Relaxed crystal structures

Y3NTe3 (P21/c), relaxed in r2SCAN+rVV10:
{"group": "P2_1/c", "cell": {"a": 8.086, "b": 11.914, "c": 8.629, "beta": 108.86}, "sites": [["Y", "4e", 0.1028, 0.0236, 0.3622], ["Y", "4e", 0.2668, 0.7095, 0.1547], ["Y", "4e", 0.3391, 0.0882, 0.7952], ["N", "4e", 0.1734, 0.5349, 0.1238], ["Te", "4e", 0.0083, 0.234, 0.6871], ["Te", "4e", 0.2757, 0.5202, 0.5862], ["Te", "4e", 0.4536, 0.1916, 0.517]]}

Y2RhIrTe2 (I-42d), relaxed in r2SCAN+rVV10:
{"group": "I-42d", "cell": {"a": 6.489, "c": 12.978}, "sites": [["Rh", "4a", 0, 0, 0], ["Ir", "4b", 0, 0, 0.5], ["Te", "8d", 0.2532, 0.25, 0.125], ["Y", "8d", 0.7544, 0.25, 0.125]]}

YIrTe (F-43m), relaxed in r2SCAN+rVV10:
{"group": "F-43m", "cell": {"a": 6.504}, "sites": [["Y", "4a", 0, 0, 0], ["Te", "4b", 0.5, 0.5, 0.5], ["Ir", "4c", 0.25, 0.25, 0.25]]}

Y4Rh3PtBiTe3 (R3m), relaxed in r2SCAN+rVV10:
{"group": "R3m", "cell": {"a": 9.238, "c": 11.305}, "sites": [["Y", "3a", 0, 0, 0], ["Y", "9b", 0.167, 0.833, 0.3337], ["Bi", "3a", 0, 0, 0.5047], ["Te", "9b", 0.8306, 0.1694, 0.1652], ["Pt", "3a", 0, 0, 0.25], ["Rh", "9b", 0.1701, 0.8299, 0.585]]}

Y4Rh3PtSbTe3 (R3m), relaxed in r2SCAN+rVV10:
{"group": "R3m", "cell": {"a": 9.204, "c": 11.252}, "sites": [["Y", "3a", 0, 0, 0], ["Y", "9b", 0.1674, 0.8326, 0.3333], ["Sb", "3a", 0, 0, 0.5038], ["Te", "9b", 0.8307, 0.1693, 0.1652], ["Pt", "3a", 0, 0, 0.2537], ["Rh", "9b", 0.1678, 0.8322, 0.5836]]}

Y4NiRh3BiTe3 (R3m), relaxed in r2SCAN+rVV10:
{"group": "R3m", "cell": {"a": 9.145, "c": 11.2}, "sites": [["Y", "3a", 0, 0, 0], ["Y", "9b", 0.166, 0.834, 0.3315], ["Bi", "3a", 0, 0, 0.4961], ["Te", "9b", 0.8355, 0.1645, 0.1662], ["Ni", "3a", 0, 0, 0.2454], ["Rh", "9b", 0.17, 0.83, 0.5835]]}

LaY3Rh3PtSbTe3 (R3m), relaxed in r2SCAN+rVV10:
{"group": "R3m", "cell": {"a": 9.292, "c": 11.377}, "sites": [["La", "3a", 0, 0, 0], ["Y", "9b", 0.1673, 0.8327, 0.3334], ["Sb", "3a", 0, 0, 0.5052], ["Te", "9b", 0.8308, 0.1692, 0.1643], ["Pt", "3a", 0, 0, 0.261], ["Rh", "9b", 0.1649, 0.8351, 0.5822]]}

LaY3Rh3PtSbTe3 (Amm2), relaxed in r2SCAN+rVV10:
{"group": "Amm2", "cell": {"a": 4.628, "b": 9.318, "c": 13.145}, "sites": [["La", "2a", 0, 0, 0], ["Y", "2a", 0, 0, 0.5001], ["Y", "4e", 0.5, 0.2519, 0.2515], ["Sb", "2a", 0, 0, 0.257], ["Te", "2a", 0, 0, 0.7473], ["Te", "4e", 0.5, 0.26, -0.0012], ["Pt", "2b", 0.5, 0, 0.1387], ["Rh", "2b", 0.5, 0, 0.6252], ["Rh", "4d", 0, 0.2461, 0.3749]]}

LaY3Rh3PtSbTe3 (Amm2), relaxed in r2SCAN:
{"group": "Amm2", "cell": {"a": 4.646, "b": 9.36, "c": 13.201}, "sites": [["La", "2a", 0, 0, 0], ["Y", "2a", 0, 0, 0.4998], ["Y", "4e", 0.5, 0.2518, 0.2514], ["Sb", "2a", 0, 0, 0.2569], ["Te", "2a", 0, 0, 0.747], ["Te", "4e", 0.5, 0.2604, -0.0016], ["Pt", "2b", 0.5, 0, 0.1394], ["Rh", "2b", 0.5, 0, 0.625], ["Rh", "4d", 0, 0.2459, 0.3747]]}

LaY3Rh3PtSbTe3 (R3m), relaxed in r2SCAN+rVV10:
{"group": "R3m", "cell": {"a": 4.61, "c": 46.238}, "sites": [["Y", "3a", 0, 0, 0], ["Pt", "3a", 0, 0, 0.059], ["Te", "3a", 0, 0, 0.1334], ["Y", "3a", 0, 0, 0.2531], ["Rh", "3a", 0, 0, 0.3136], ["Sb", "3a", 0, 0, 0.3744], ["Y", "3a", 0, 0, 0.5059], ["Rh", "3a", 0, 0, 0.5662], ["Te", "3a", 0, 0, 0.6266], ["La", "3a", 0, 0, 0.754], ["Rh", "3a", 0, 0, 0.8189], ["Te", "3a", 0, 0, 0.8797]]}

LaY3Rh3PtSbTe3 (P63mc), relaxed in r2SCAN+rVV10:
{"group": "P6_3mc", "cell": {"a": 4.578, "c": 30.887}, "sites": [["Y", "2a", 0, 0, 0], ["Sb", "2b", "1/3", "2/3", 0.5574], ["Pt", "2b", "1/3", "2/3", 0.0705], ["La", "2a", 0, 0, 0.1267], ["Te", "2b", "1/3", "2/3", 0.1966], ["Rh", "2a", 0, 0, 0.2241], ["Y", "2b", "1/3", "2/3", 0.7558], ["Te", "2a", 0, 0, 0.3162], ["Rh", "2b", "1/3", "2/3", 0.8463], ["Y", "2b", "1/3", "2/3", 0.3769], ["Te", "2b", "1/3", "2/3", 0.9375], ["Rh", "2b", "1/3", "2/3", 0.4671]]}
